Relaxed surfaces of Cs2ZrO3 (Cmcm)

Miller indices refer to the conventional cell with roughly a = 11.4 Å, b = 7.7 Å, c = 6.0 Å. A slab's termination, or an adsorbate's site, needn't be the most stable one. Unless it was free, the lattice is the bulk crystal's, which may come from another functional.

A (010) slab (12 Cs, 18 O and 6 Zr atoms), relaxed in r2SCAN+rVV10:
36
Lattice="5.9254 0 0 0 11.257 0 0 0 29.1571" pbc="T T F"
O 4.444 0 8.413
Cs 4.444 2.987 8.963
Cs 4.444 8.27 8.963
Zr 4.444 0 10.287
O 2.974 1.369 10.888
O 5.914 1.369 10.888
O 2.974 9.888 10.888
O 5.914 9.888 10.888
Zr 1.481 0 11.424
Cs 1.481 3.724 11.913
Cs 1.481 7.533 11.913
O 4.444 5.628 11.977
O 1.481 0 13.336
Cs 4.444 1.833 13.503
Cs 4.444 9.424 13.503
Zr 4.444 5.628 13.898
O 0 4.302 14.579
O 2.963 4.302 14.579
O 0 6.955 14.579
O 2.963 6.955 14.579
Zr 1.481 5.628 15.259
Cs 1.481 1.833 15.655
Cs 1.481 9.424 15.655
O 4.444 0 15.821
Cs 4.444 3.724 17.244
O 1.481 5.628 17.18
Cs 4.444 7.533 17.244
Zr 4.444 0 17.733
O 0.012 1.369 18.269
O 2.951 1.369 18.269
O 0.012 9.888 18.269
O 2.951 9.888 18.269
Zr 1.481 0 18.871
Cs 1.481 2.987 20.194
Cs 1.481 8.27 20.194
O 1.481 0 20.744

A (010) slab (20 Cs, 30 O and 10 Zr atoms), relaxed in r2SCAN+rVV10 with the first 20 atoms held:
60
Lattice="5.9254 0 0 0 11.257 0 0 0 36.8128" pbc="T T F"
Zr 1.481 5.628 15.224
Cs 1.481 1.84 15.696
Cs 1.481 9.417 15.696
O 4.444 0 15.846
O 1.481 5.628 17.139
Cs 4.444 3.788 17.289
Cs 4.444 7.469 17.289
Zr 4.444 0 17.761
O 0 1.335 18.406
O 2.963 1.335 18.406
O 0 9.922 18.406
O 2.963 9.922 18.406
Zr 1.481 0 19.052
Cs 1.481 3.788 19.523
Cs 1.481 7.469 19.523
O 4.444 5.628 19.673
O 1.481 0 20.967
Cs 4.444 1.84 21.117
Cs 4.444 9.417 21.117
Zr 4.444 5.628 21.589
O 4.444 0 8.462
Cs 4.444 2.999 9.023
Cs 4.444 8.258 9.023
Zr 4.444 0 10.333
O 2.972 1.367 10.937
O 5.916 1.367 10.937
O 2.972 9.89 10.937
O 5.916 9.89 10.937
Zr 1.481 0 11.48
Cs 1.481 3.731 11.903
Cs 1.481 7.526 11.903
O 4.444 5.628 11.953
O 1.481 0 13.397
Cs 4.444 1.838 13.539
Cs 4.444 9.419 13.539
Zr 4.444 5.628 13.876
O 0.003 4.302 14.549
O 2.959 4.302 14.549
O 0.003 6.955 14.549
O 2.959 6.955 14.549
O 2.966 4.302 22.264
O 5.922 4.302 22.264
O 2.966 6.955 22.264
O 5.922 6.955 22.264
Zr 1.481 5.628 22.936
Cs 1.481 1.838 23.274
Cs 1.481 9.419 23.274
O 4.444 0 23.416
Cs 4.444 3.731 24.91
O 1.481 5.628 24.86
Cs 4.444 7.526 24.91
Zr 4.444 0 25.333
O 0.009 1.367 25.876
O 2.953 1.367 25.876
O 0.009 9.89 25.876
O 2.953 9.89 25.876
Zr 1.481 0 26.48
Cs 1.481 2.999 27.79
Cs 1.481 8.258 27.79
O 1.481 0 28.351
